Relaxed crystal structures

PtAuZn2 (Cmmm), relaxed in PBE:
{"group": "Cmmm", "cell": {"a": 5.666, "b": 7.412, "c": 2.92}, "sites": [["Pt", "2a", 0, 0, 0], ["Au", "2b", 0.5, 0, 0], ["Zn", "4f", 0.25, 0.25, 0.5]]}
